Relaxed structures: I-42d CaGeN2(110) on I41/a CaMoO4(001)

1 cell of CaGeN2(110) on 1 of CaMoO4(001), with [1-11] along [100]; the film is strained by +4.2% and −4.2% in the plane and +0.5% along its normal. The learned potential PET-MAD placed the film on the substrate, for up to three pairs of terminations. DFT then relaxed up to 6 Å on each side of the interface, with the rest of the substrate held and the rest of the film rigid, and the same atoms of each slab alone.

The interface (17 Ca, 10 Ge, 7 Mo, 20 N and 28 O atoms), relaxed in r2SCAN+rVV10:
82
Lattice="5.2092 0 0 0 5.2092 0 0 0 51.2" pbc="T T F"
O 4.327 1.164 6.541
O 0.876 4.057 6.539
Mo 5.205 0.004 7.514
Ca 2.602 2.605 7.567
O 1.283 0.893 8.418
O 3.923 4.317 8.417
O 3.955 1.758 9.353
O 1.255 3.451 9.355
Ca 2.603 0 10.291
Mo 0 2.604 10.295
O 0.802 1.357 11.267
O 4.406 3.852 11.267
O 3.404 1.343 12.176
O 1.805 3.866 12.176
Ca 0 0 13.144
Mo 2.605 2.605 13.144
O 1.343 1.805 14.112
O 3.866 3.404 14.112
O 3.866 0.799 15.002
O 1.343 4.41 15.002
Mo 2.605 0 15.97
Ca 0 2.605 15.97
O 1.805 1.262 16.938
O 3.404 3.947 16.938
O 4.41 1.262 17.828
O 0.799 3.947 17.828
Mo 0 0 18.797
Ca 2.605 2.605 18.797
O 1.262 0.799 19.764
O 3.947 4.41 19.764
O 3.91 1.796 20.65
O 1.32 3.396 20.659
Mo 5.206 2.612 21.556
Ca 2.595 0.023 21.695
O 4.453 3.92 22.462
O 0.705 1.347 22.579
O 1.849 3.728 23.684
O 3.237 1.185 23.782
Ca 5.19 5.196 24.334
Mo 2.652 2.608 24.78
O 4.328 3.205 25.03
O 1.564 1.064 25.687
N 2.107 3.397 26.534
Ca 5.193 2.469 26.921
Ge 2.358 5.177 26.954
N 4.087 0.462 27.204
N 1.502 0.377 28.53
Ca 2.447 2.567 28.811
Ge 4.928 5.158 28.803
N 4.622 3.357 29.105
N 4.523 0.765 30.439
Ge 4.998 2.548 30.744
Ca 2.266 0.018 30.756
N 1.587 2.931 31.043
N 4.176 2.96 32.375
Ca 4.923 0.011 32.684
Ge 2.386 2.546 32.684
N 1.978 0.753 32.99
N 1.976 3.357 34.309
Ca 4.922 2.614 34.616
Ge 2.386 5.149 34.616
N 4.176 0.354 34.924
N 1.571 0.355 36.238
Ca 2.318 2.615 36.547
Ge 4.99 5.15 36.547
N 4.583 3.358 36.854
N 4.581 0.752 38.172
Ca 2.317 0.009 38.48
Ge 4.991 2.545 38.479
N 1.572 2.958 38.787
N 4.178 2.937 40.107
Ge 2.386 2.554 40.428
Ca 4.938 5.164 40.374
N 1.958 0.763 40.705
N 1.974 3.368 42.075
Ge 2.376 5.169 42.321
Ca 4.969 2.475 42.368
N 4.167 0.315 42.57
N 1.553 0.502 43.915
Ge 5.127 4.912 43.985
Ca 2.22 2.768 44.501
N 4.79 3.311 44.605

The strained slab of I-42d CaGeN2(110) alone (10 Ca, 10 Ge and 20 N atoms), relaxed in r2SCAN+rVV10:
40
Lattice="5.2092 0 0 0 5.2092 0 0 0 32" pbc="T T F"
N 2.189 3.296 6.983
Ca 4.808 2.762 7.094
Ge 2.523 4.909 7.584
N 4.167 0.495 7.655
N 1.572 0.301 9.011
Ca 2.345 2.481 9.214
Ge 4.984 5.156 9.254
N 4.588 3.349 9.492
N 4.562 0.75 10.874
Ge 4.985 2.544 11.149
Ca 2.324 5.164 11.21
N 1.57 2.929 11.469
N 4.171 2.951 12.793
Ca 4.919 0.002 13.102
Ge 2.381 2.537 13.102
N 1.974 0.745 13.409
N 1.972 3.348 14.728
Ca 4.917 2.605 15.035
Ge 2.382 5.141 15.035
N 4.172 0.345 15.343
N 1.567 0.346 16.657
Ca 2.314 2.606 16.966
Ge 4.986 5.142 16.966
N 4.578 3.349 17.273
N 4.577 0.743 18.591
Ca 2.313 0.001 18.898
Ge 4.986 2.536 18.898
N 1.567 2.949 19.206
N 4.173 2.928 20.526
Ge 2.382 2.546 20.847
Ca 4.934 5.155 20.793
N 1.953 0.755 21.124
N 1.97 3.359 22.494
Ge 2.372 5.16 22.74
Ca 4.965 2.466 22.787
N 4.163 0.306 22.989
N 1.549 0.493 24.334
Ge 5.123 4.903 24.404
Ca 2.216 2.759 24.92
N 4.786 3.302 25.024
